Relaxed surfaces of Mg3B2N4 (P42/nnm)

Miller indices refer to the conventional cell with roughly a = 5.3 Å, c = 9.0 Å. A slab's termination, or an adsorbate's site, needn't be the most stable one. Unless it was free, the lattice is the bulk crystal's, which may come from another functional.

A (110) slab (12 B, 18 Mg and 24 N atoms), relaxed in r2SCAN:
54
Lattice="7.7016 0 0 0 8.9677 0 0 0 25.8723" pbc="T T F"
B 5.704 2.244 8.125
N 4.36 2.171 8.189
N 7.048 2.318 8.19
Mg 7.571 0.396 8.8
Mg 3.836 4.093 8.8
Mg 3.886 0.27 8.9
Mg 7.521 4.219 8.9
N 1.82 5.366 9.136
B 1.853 6.728 9.096
N 1.886 8.09 9.136
N 5.653 5.376 9.206
B 5.704 6.728 9.176
N 5.754 8.08 9.206
N 7.689 0.953 10.877
N 3.718 3.536 10.877
B 3.769 2.209 10.954
B 7.638 2.28 10.955
Mg 1.963 4.56 11.044
Mg 1.743 8.896 11.044
N 3.796 0.86 11.069
N 7.611 3.629 11.069
Mg 5.512 4.522 11.085
Mg 5.894 8.935 11.084
Mg 3.792 0.015 12.936
Mg 7.615 4.474 12.936
N 1.686 5.408 12.936
N 5.824 5.402 12.936
B 1.853 6.728 12.936
B 5.704 6.728 12.936
N 2.02 8.048 12.936
N 5.583 8.055 12.936
N 3.796 0.86 14.803
N 7.611 3.629 14.803
Mg 5.512 4.522 14.788
Mg 1.963 4.56 14.828
Mg 1.743 8.896 14.828
Mg 5.894 8.935 14.788
B 3.769 2.209 14.918
B 7.638 2.28 14.918
N 7.689 0.953 14.995
N 3.718 3.536 14.995
N 1.82 5.366 16.737
N 5.653 5.376 16.666
B 5.704 6.728 16.696
N 1.886 8.09 16.737
N 5.754 8.08 16.666
B 1.853 6.728 16.776
Mg 3.886 0.27 16.972
Mg 7.521 4.219 16.972
Mg 7.571 0.396 17.072
Mg 3.836 4.093 17.072
N 4.36 2.171 17.683
B 5.704 2.244 17.748
N 7.048 2.318 17.682

A (110) slab (12 B, 18 Mg and 24 N atoms), relaxed in r2SCAN with the first 18 atoms held:
54
Lattice="7.7016 0 0 0 8.9677 0 0 0 24.101" pbc="T T F"
N 0 0.917 11.011
N 3.851 3.567 11.011
Mg 1.925 0 11.165
Mg 5.776 0 11.165
B 0 2.242 11.165
B 3.851 2.242 11.165
Mg 1.925 4.484 11.165
Mg 5.776 4.484 11.165
N 3.851 0.917 11.319
N 0 3.567 11.319
Mg 3.851 0 13.09
Mg 0 4.484 13.09
N 1.771 5.4 13.09
N 5.93 5.4 13.09
B 1.925 6.726 13.09
B 5.776 6.726 13.09
N 2.079 8.051 13.09
N 5.622 8.051 13.09
N 3.851 1.01 7.003
N 0 3.474 7.003
B 0 2.152 7.162
B 3.851 2.332 7.162
N 0 0.816 7.369
N 3.851 3.668 7.369
Mg 2.092 0.219 7.522
Mg 5.609 0.219 7.522
Mg 1.758 4.265 7.522
Mg 5.943 4.265 7.522
Mg 3.851 4.523 9.233
N 2.043 5.396 9.206
N 5.659 5.396 9.206
B 1.925 6.726 9.199
B 5.776 6.726 9.199
N 1.808 8.056 9.206
N 5.893 8.056 9.206
Mg 0 8.929 9.233
N 3.851 0.908 14.832
N 0 3.576 14.832
Mg 1.904 0.024 15.075
Mg 5.797 0.024 15.075
B 3.851 2.213 15.102
B 0 2.271 15.102
Mg 1.946 4.46 15.075
Mg 5.755 4.46 15.075
N 0 0.968 15.363
N 3.851 3.516 15.363
N 2.106 5.413 16.84
N 5.596 5.413 16.84
N 1.745 8.039 16.84
N 5.957 8.039 16.84
B 1.925 6.726 16.881
B 5.776 6.726 16.881
Mg 3.851 4.615 17.104
Mg 0 8.837 17.104
